Relaxed point defects in Ca3Sc2Si3O12 (Ia-3d)

Each is one defect in a periodic cell, named by the atoms that it adds and removes. Nearby atoms may have rearranged, and its site needn't be the most stable one. Unless it was free, the lattice is the bulk crystal's, which may come from another functional.

B in place of one Si atom (BCa12O48Sc8Si11, charge +1), loosely relaxed in r2SCAN:
80
Lattice="6.1211 6.1211 -6.1211 6.1211 6.1211 6.1211 6.1211 -6.1211 -6.1211" pbc="T T T"
O 11.737 0.637 -10.298
Si 10.713 0.001 -9.181
O 9.684 1.123 -8.554
O 13.36 2.477 -8.647
Si 12.236 3.082 -7.615
O 8.597 3.574 -7.223
O 8.064 -0.488 -6.76
O 6.743 -4.161 -6.622
O 11.621 1.934 -6.607
O 12.835 4.194 -6.534
Sc 6.122 -6.098 -6.118
Si 9.187 -1.531 -6.123
Sc 6.164 -0.049 -6.058
Ca 9.205 1.547 -6.111
Si 9.204 4.609 -6.096
Ca 15.325 4.575 -6.131
O 6.715 1.93 -5.704
O 10.297 -0.49 -5.502
O 8.053 5.625 -5.513
O 14.185 6.611 -5.479
O 8.561 -2.558 -4.999
O 14.72 2.549 -5.019
O 9.871 3.599 -4.98
Ca 6.12 -3.079 -4.573
Ca 12.295 2.939 -4.576
Si 6.114 3.04 -4.624
O 6.621 -0.611 -4.178
O 12.736 0.617 -4.177
O 8.685 1.126 -3.688
O 15.806 4.999 -3.687
O 11.608 5.72 -3.742
O 9.558 7.174 -3.651
O 5.007 2.405 -3.58
O 7.238 3.647 -3.592
O 13.369 8.552 -3.524
Sc 3.078 -3.047 -3.057
Ca 4.579 0 -3.055
Si 7.675 0.001 -3.056
Ca 10.702 0.001 -3.06
Sc 3.078 3.049 -3.064
Sc 9.189 3.1 -3.061
Ca 7.585 6.122 -3.06
B 10.273 6.121 -3.065
Ca 13.859 6.12 -3.061
Sc 9.189 9.143 -3.06
O 11.127 2.454 -2.567
O 13.37 3.692 -2.594
O 5.007 -2.406 -2.537
O 9.561 5.069 -2.477
O 8.686 -1.125 -2.429
O 2.571 1.116 -2.434
O 11.608 6.507 -2.422
O 6.621 0.612 -1.934
O 5.616 5.485 -1.942
Ca 6.12 3.079 -1.545
Si 12.25 3.08 -1.542
Ca 12.298 9.31 -1.541
O 8.561 2.561 -1.12
O 3.683 3.552 -1.121
O 9.875 8.64 -1.143
O 4.217 -0.464 -0.552
O 10.296 0.492 -0.618
O 8.056 6.617 -0.608
O 11.629 4.198 -0.504
Sc 6.16 0.05 -0.049
Ca 3.052 1.532 0.022
Si 9.186 1.533 0.004
Ca 9.176 4.591 -0.019
Sc 6.124 6.099 -0.002
Si 9.206 7.634 -0.025
O 5.506 1.927 0.507
O 6.745 4.163 0.503
O 11.62 10.309 0.489
O 10.341 6.586 0.553
O 9.806 2.571 1.122
Si 6.129 3.044 1.544
O 8.692 5.007 2.436
O 5.006 3.671 2.57
Si 7.657 6.123 3.061
O 6.614 5.507 4.178

B in place of one Si atom (BCa12O48Sc8Si11, charge +3), loosely relaxed in r2SCAN:
80
Lattice="6.1211 6.1211 -6.1211 6.1211 6.1211 6.1211 6.1211 -6.1211 -6.1211" pbc="T T T"
O 11.732 0.644 -10.299
Si 10.71 0 -9.181
Sc 9.203 3.068 -9.172
O 9.686 1.122 -8.55
O 13.362 2.473 -8.64
Si 12.233 3.077 -7.609
O 8.608 3.574 -7.219
O 8.063 -0.483 -6.757
O 6.741 -4.146 -6.628
O 11.617 1.926 -6.608
O 12.834 4.189 -6.536
Si 9.184 -1.526 -6.124
Ca 9.208 1.548 -6.121
Si 9.213 4.614 -6.1
Ca 15.329 4.574 -6.12
Sc 6.179 -0.043 -6.029
O 6.714 1.933 -5.704
O 10.295 -0.494 -5.493
O 8.059 5.629 -5.509
O 14.184 6.606 -5.483
O 8.557 -2.557 -4.999
O 14.731 2.549 -5.024
O 9.88 3.623 -4.968
Ca 6.124 -3.07 -4.576
Ca 12.311 2.915 -4.585
Si 6.112 3.046 -4.631
O 6.626 -0.624 -4.168
O 12.743 0.605 -4.186
O 8.686 1.125 -3.693
O 15.808 5.001 -3.692
O 11.597 5.738 -3.707
O 9.549 7.167 -3.657
O 5.011 2.409 -3.583
O 7.24 3.651 -3.599
O 13.36 8.534 -3.515
Ca 4.577 -0.001 -3.056
Si 7.675 0.001 -3.057
Ca 10.716 0.002 -3.06
Sc 3.083 3.055 -3.07
Sc 9.193 3.074 -3.063
Ca 7.557 6.123 -3.056
B 10.227 6.121 -3.062
Ca 13.879 6.121 -3.06
Sc 9.193 9.171 -3.058
O 11.126 2.453 -2.576
O 13.362 3.709 -2.604
O 5.01 -2.409 -2.536
O 9.55 5.075 -2.47
O 11.59 6.491 -2.45
O 8.687 -1.124 -2.424
O 2.567 1.124 -2.441
O 6.626 0.626 -1.945
O 5.611 5.478 -1.941
Si 12.244 3.088 -1.554
Ca 6.126 3.07 -1.542
Ca 12.312 9.331 -1.534
O 9.882 8.617 -1.155
O 8.558 2.559 -1.121
O 3.678 3.555 -1.12
O 4.219 -0.459 -0.566
O 10.295 0.495 -0.627
O 8.06 6.614 -0.611
O 11.623 4.215 -0.527
Sc 6.175 0.043 -0.082
Sc 12.236 0.034 0.001
Ca 3.064 1.539 0.014
Si 9.183 1.528 0.004
Ca 9.186 4.584 -0.013
Sc 6.116 6.088 0.002
Si 9.214 7.628 -0.02
O 5.499 1.91 0.529
O 6.741 4.148 0.51
O 11.616 10.316 0.488
O 10.342 6.582 0.566
O 9.8 2.568 1.12
Si 6.122 3.036 1.557
O 8.688 4.999 2.442
O 5.004 3.672 2.58
Si 7.657 6.122 3.061
O 6.622 5.518 4.188

B in place of one Si atom (BCa12O48Sc8Si11, charge +2, atomic moments summing to 0.9 μB), loosely relaxed in r2SCAN:
80
Lattice="6.1211 6.1211 -6.1211 6.1211 6.1211 6.1211 6.1211 -6.1211 -6.1211" pbc="T T T"
O 11.737 0.646 -10.299
Si 10.719 0.001 -9.181
O 13.362 2.473 -8.653
O 9.69 1.12 -8.551
Si 12.235 3.072 -7.62
O 8.604 3.579 -7.216
O 8.063 -0.483 -6.757
O 6.738 -4.138 -6.635
O 11.623 1.922 -6.615
O 12.838 4.185 -6.543
Sc 6.12 -6.084 -6.118
Si 9.187 -1.531 -6.123
Ca 9.218 1.552 -6.119
Si 9.21 4.618 -6.094
Ca 15.34 4.571 -6.122
Sc 6.185 -0.039 -6.005
O 6.717 1.938 -5.696
O 10.298 -0.494 -5.498
O 8.059 5.638 -5.512
O 14.184 6.606 -5.484
O 8.56 -2.557 -4.997
O 14.727 2.544 -5.026
O 9.881 3.621 -4.967
Ca 6.119 -3.076 -4.574
Ca 12.312 2.898 -4.598
Si 6.114 3.051 -4.619
O 6.628 -0.629 -4.159
O 12.738 0.603 -4.183
O 8.692 1.122 -3.699
O 15.812 5.002 -3.691
O 11.583 5.745 -3.701
O 9.542 7.172 -3.658
O 5.007 2.411 -3.58
O 7.24 3.651 -3.586
O 13.354 8.523 -3.496
Ca 4.57 0 -3.057
Si 7.686 0.001 -3.057
Ca 10.714 0.002 -3.059
Sc 3.084 3.05 -3.072
Sc 9.18 3.073 -3.066
Ca 7.553 6.123 -3.057
B 10.199 6.12 -3.064
Ca 13.901 6.12 -3.061
Sc 9.179 9.172 -3.055
Sc 3.083 -3.049 -3.048
O 11.126 2.461 -2.583
O 13.356 3.72 -2.623
O 5.006 -2.41 -2.539
O 9.543 5.071 -2.466
O 11.585 6.483 -2.459
O 8.693 -1.12 -2.418
O 2.567 1.124 -2.441
O 6.628 0.631 -1.955
O 5.615 5.477 -1.941
Si 12.246 3.094 -1.563
Ca 6.12 3.076 -1.545
Ca 12.312 9.347 -1.52
O 9.882 8.619 -1.155
O 8.561 2.56 -1.122
O 3.677 3.552 -1.123
O 4.223 -0.457 -0.556
O 10.298 0.496 -0.621
O 8.059 6.605 -0.608
O 11.628 4.23 -0.54
Sc 6.182 0.039 -0.108
Ca 3.05 1.541 0.003
Si 9.187 1.533 0.003
Ca 9.173 4.583 -0.001
Sc 6.121 6.086 -0.001
Si 9.211 7.624 -0.026
O 5.505 1.895 0.542
O 6.738 4.139 0.516
O 11.623 10.321 0.496
O 10.346 6.579 0.557
O 9.799 2.571 1.124
Si 6.124 3.03 1.565
O 8.688 4.998 2.443
O 5.004 3.663 2.586
Si 7.658 6.122 3.062
O 6.617 5.52 4.185

B in place of one Si atom (BCa24O96Sc16Si23, charge -1), relaxed in r2SCAN:
160
Lattice="0 0 -12.2422 0 12.2422 0 12.2422 0 0" pbc="T T T"
Sc 0 0.002 -12.23
Ca 3.088 1.516 -12.211
Si 9.17 1.525 -12.236
Si 3.063 4.578 -12.236
Ca 9.178 4.588 -12.237
Sc 0.005 6.121 -12.235
Sc 6.122 6.122 -12.239
Ca 3.055 7.648 -12.225
Ca 9.163 10.721 -12.24
Sc 6.068 12.24 -12.151
O 5.489 1.97 -11.764
O 6.753 4.183 -11.75
O 0.621 8.065 -11.748
O 11.625 10.301 -11.746
O 8.047 0.498 -11.614
O 4.181 5.62 -11.626
O 10.3 6.617 -11.621
O 1.947 11.75 -11.625
O 3.692 9.659 -11.152
O 9.799 2.564 -11.123
O 2.454 3.534 -11.118
O 8.56 8.691 -11.125
Ca 0.018 3.058 -10.703
Si 6.12 3.066 -10.714
Si 0.012 9.188 -10.707
Ca 6.093 9.213 -10.698
O 11.757 0.622 -10.295
O 0.508 5.504 -10.301
O 6.621 6.739 -10.303
O 5.527 11.708 -10.262
O 8.694 5.002 -9.799
O 2.58 7.253 -9.798
O 9.667 11.129 -9.804
O 3.655 1.081 -9.715
O 7.235 2.443 -9.674
O 5.015 3.706 -9.679
O 11.132 8.565 -9.674
O 1.135 9.81 -9.679
Ca 1.633 0 -9.182
B 4.591 0.001 -9.181
Ca 7.548 0 -9.182
Si 10.712 0 -9.182
Sc 3.114 2.969 -9.183
Sc 9.182 3.048 -9.179
Si 1.558 6.121 -9.182
Ca 4.584 6.121 -9.182
Si 7.655 6.121 -9.182
Ca 10.725 6.121 -9.182
Sc 9.182 9.194 -9.184
Sc 3.114 9.273 -9.18
O 1.135 2.432 -8.684
O 11.132 3.677 -8.69
O 5.015 8.536 -8.685
O 7.235 9.799 -8.689
O 9.667 1.113 -8.56
O 2.581 4.99 -8.566
O 8.694 7.24 -8.565
O 3.655 11.161 -8.648
O 5.527 0.534 -8.101
O 6.621 5.503 -8.06
O 0.508 6.739 -8.063
O 11.757 11.62 -8.069
Ca 6.093 3.03 -7.666
Si 0.012 3.054 -7.657
Ca 0.018 9.184 -7.661
Si 6.12 9.176 -7.65
O 3.692 2.583 -7.211
O 8.56 3.552 -7.239
O 2.454 8.708 -7.246
O 9.799 9.678 -7.24
O 1.947 0.492 -6.739
O 10.3 5.625 -6.742
O 4.181 6.622 -6.737
O 8.047 11.745 -6.75
O 11.625 1.941 -6.618
O 0.622 4.178 -6.616
O 6.753 8.059 -6.614
O 5.489 10.272 -6.599
Sc 6.068 0.002 -6.213
Ca 3.089 10.726 -6.153
Si 3.062 1.532 -6.116
Ca 9.163 1.521 -6.124
Ca 3.055 4.594 -6.138
Si 9.182 4.587 -6.122
Sc 0.005 6.121 -6.129
Sc 6.122 6.12 -6.125
Si 3.063 7.665 -6.128
Ca 9.178 7.655 -6.126
Si 9.169 10.717 -6.128
Sc 0 12.24 -6.134
O 6.728 1.936 -5.648
O 5.502 4.182 -5.633
O 11.619 8.063 -5.63
O 0.621 10.299 -5.63
O 4.167 0.497 -5.476
O 8.066 5.625 -5.497
O 1.941 6.628 -5.507
O 10.292 11.75 -5.504
O 2.429 2.568 -4.999
O 9.804 3.552 -5.003
O 3.68 8.694 -5
O 8.56 9.676 -5.004
Ca 0.004 3.056 -4.594
Si 6.119 3.054 -4.604
Si 0 9.182 -4.595
Ca 6.126 9.198 -4.588
O 0.488 0.617 -4.18
O 11.748 5.502 -4.181
O 5.629 6.744 -4.177
O 6.601 11.626 -4.192
O 8.673 1.119 -3.678
O 3.553 5.005 -3.683
O 9.676 7.241 -3.68
O 2.561 11.121 -3.679
O 5 2.445 -3.562
O 7.24 3.675 -3.568
O 1.116 8.558 -3.557
O 11.123 9.803 -3.557
Si 1.527 0 -3.061
Ca 4.597 0 -3.061
Si 7.624 0 -3.061
Ca 10.699 0 -3.061
Sc 3.06 3.057 -3.06
Sc 9.177 3.053 -3.06
Ca 1.532 6.121 -3.061
Si 4.591 6.121 -3.061
Ca 7.65 6.121 -3.06
Si 10.712 6.121 -3.061
Sc 3.059 9.185 -3.062
Sc 9.177 9.189 -3.061
O 11.123 2.44 -2.564
O 1.115 3.684 -2.565
O 7.24 8.567 -2.553
O 5 9.797 -2.56
O 2.561 1.121 -2.442
O 9.676 5.001 -2.442
O 3.553 7.238 -2.438
O 8.673 11.123 -2.443
O 6.601 0.616 -1.929
O 5.629 5.499 -1.944
O 11.748 6.74 -1.941
O 0.488 11.625 -1.941
Ca 6.126 3.044 -1.534
Si 0 3.06 -1.527
Ca 0.004 9.186 -1.528
Si 6.119 9.188 -1.517
O 8.56 2.566 -1.117
O 3.68 3.549 -1.121
O 9.804 8.69 -1.119
O 2.429 9.674 -1.123
O 10.292 0.492 -0.617
O 1.941 5.614 -0.615
O 8.066 6.617 -0.624
O 4.167 11.745 -0.645
O 0.622 1.943 -0.491
O 11.619 4.179 -0.492
O 5.502 8.061 -0.488
O 6.728 10.306 -0.474
Si 9.182 7.655 0.001
Si 3.062 10.71 -0.005

B in place of one Si atom (BCa24O96Sc16Si23, atomic moments summing to 0.9 μB), loosely relaxed in r2SCAN:
160
Lattice="0 0 -12.2422 0 12.2422 0 12.2422 0 0" pbc="T T T"
Si 3.065 4.572 -12.234
Sc 0 6.122 -12.241
Sc 6.122 6.121 -12.24
Si 9.182 7.654 -12.238
Si 3.053 10.718 -12.236
Sc 6.088 12.239 -12.174
O 5.458 1.954 -11.743
O 6.734 4.175 -11.747
O 0.627 8.065 -11.738
O 11.626 10.302 -11.743
O 8.055 0.504 -11.622
O 4.178 5.612 -11.61
O 10.303 6.618 -11.619
O 1.938 11.76 -11.609
O 9.805 2.569 -11.128
O 2.463 3.512 -11.115
O 8.561 8.689 -11.12
O 3.678 9.67 -11.131
Ca 0.001 3.061 -10.717
Si 6.112 3.056 -10.713
Si 0.007 9.188 -10.705
Ca 6.113 9.211 -10.701
O 11.749 0.624 -10.297
O 0.507 5.499 -10.302
O 6.614 6.743 -10.297
O 5.613 11.684 -10.25
O 8.693 5.004 -9.804
O 2.576 7.256 -9.785
O 9.676 11.122 -9.807
O 3.705 0.966 -9.692
O 7.241 2.45 -9.684
O 4.988 3.66 -9.669
O 11.136 8.567 -9.666
O 1.131 9.821 -9.67
Ca 1.52 0 -9.182
B 4.759 0 -9.182
Ca 7.614 0 -9.182
Si 10.705 0 -9.182
Sc 3.073 3.036 -9.159
Sc 9.182 3.056 -9.184
Si 1.54 6.122 -9.182
Ca 4.595 6.121 -9.182
Si 7.655 6.121 -9.182
Ca 10.717 6.121 -9.182
Sc 3.073 9.207 -9.204
Sc 9.182 9.186 -9.18
O 1.131 2.421 -8.694
O 11.136 3.675 -8.698
O 4.988 8.582 -8.694
O 7.241 9.792 -8.679
O 3.705 11.277 -8.672
O 9.676 1.12 -8.557
O 2.576 4.986 -8.578
O 8.693 7.238 -8.559
O 5.612 0.558 -8.113
O 6.614 5.499 -8.067
O 0.507 6.744 -8.062
O 11.749 11.618 -8.067
Ca 6.113 3.032 -7.662
Si 0.007 3.054 -7.658
Si 6.112 9.186 -7.651
Ca 0.001 9.181 -7.647
O 3.678 2.573 -7.232
O 8.561 3.552 -7.243
O 2.463 8.731 -7.248
O 9.805 9.674 -7.236
O 1.938 0.482 -6.754
O 4.178 6.63 -6.753
O 10.303 5.624 -6.745
O 8.055 11.738 -6.742
O 11.627 1.94 -6.62
O 0.627 4.177 -6.625
O 6.734 8.067 -6.616
O 5.458 10.288 -6.621
Sc 6.088 0.003 -6.189
Si 3.053 1.524 -6.127
Ca 9.163 1.524 -6.12
Ca 3.06 4.599 -6.122
Si 9.182 4.588 -6.125
Sc 0 6.12 -6.123
Sc 6.122 6.121 -6.124
Si 3.065 7.671 -6.129
Ca 9.181 7.65 -6.122
Ca 3.048 10.727 -6.073
Si 9.174 10.708 -6.12
Sc 12.231 12.24 -6.121
O 6.73 1.94 -5.643
O 5.494 4.182 -5.636
O 11.62 8.062 -5.627
O 0.617 10.299 -5.623
O 4.164 0.495 -5.493
O 8.064 5.627 -5.505
O 1.94 6.634 -5.517
O 10.293 11.748 -5.5
O 2.426 2.563 -5.011
O 9.802 3.552 -5.005
O 3.675 8.693 -4.993
O 8.556 9.668 -5.002
Si 6.115 3.059 -4.603
Ca 12.235 3.06 -4.595
Ca 6.121 9.196 -4.587
Si 12.238 9.179 -4.586
O 0.491 0.618 -4.182
O 11.748 5.502 -4.181
O 5.623 6.742 -4.18
O 6.603 11.625 -4.189
O 8.678 1.12 -3.675
O 3.548 5.006 -3.688
O 9.674 7.24 -3.681
O 2.562 11.121 -3.68
O 4.996 2.444 -3.562
O 7.235 3.679 -3.565
O 11.12 9.803 -3.552
O 1.113 8.558 -3.548
Si 1.526 0 -3.061
Ca 4.602 0 -3.06
Si 7.631 0 -3.06
Ca 10.703 0 -3.061
Sc 3.055 3.062 -3.074
Sc 9.175 3.059 -3.064
Ca 1.526 6.121 -3.061
Si 4.587 6.121 -3.061
Ca 7.649 6.121 -3.061
Si 10.709 6.121 -3.061
Sc 9.175 9.183 -3.057
Sc 3.055 9.181 -3.047
O 11.12 2.439 -2.569
O 1.113 3.684 -2.573
O 7.235 8.563 -2.556
O 4.996 9.798 -2.559
O 2.562 1.121 -2.442
O 9.674 5.002 -2.441
O 3.548 7.236 -2.433
O 8.678 11.122 -2.446
O 6.603 0.617 -1.932
O 5.623 5.501 -1.942
O 11.748 6.74 -1.94
O 0.491 11.624 -1.939
Ca 6.121 3.046 -1.534
Si 12.238 3.063 -1.535
Si 6.115 9.183 -1.519
Ca 12.235 9.182 -1.526
O 8.556 2.574 -1.12
O 3.675 3.549 -1.128
O 9.802 8.69 -1.116
O 2.426 9.679 -1.11
O 10.293 0.495 -0.621
O 1.94 5.608 -0.604
O 8.064 6.615 -0.617
O 4.164 11.747 -0.628
O 0.617 1.943 -0.499
O 11.62 4.18 -0.494
O 5.494 8.06 -0.485
O 6.73 10.302 -0.478
Sc 12.231 0.002 0
Ca 3.048 1.515 -0.048
Si 9.174 1.534 -0.002
Ca 9.181 4.592 0.001
Ca 3.06 7.643 0.001
Ca 9.163 10.718 -0.001
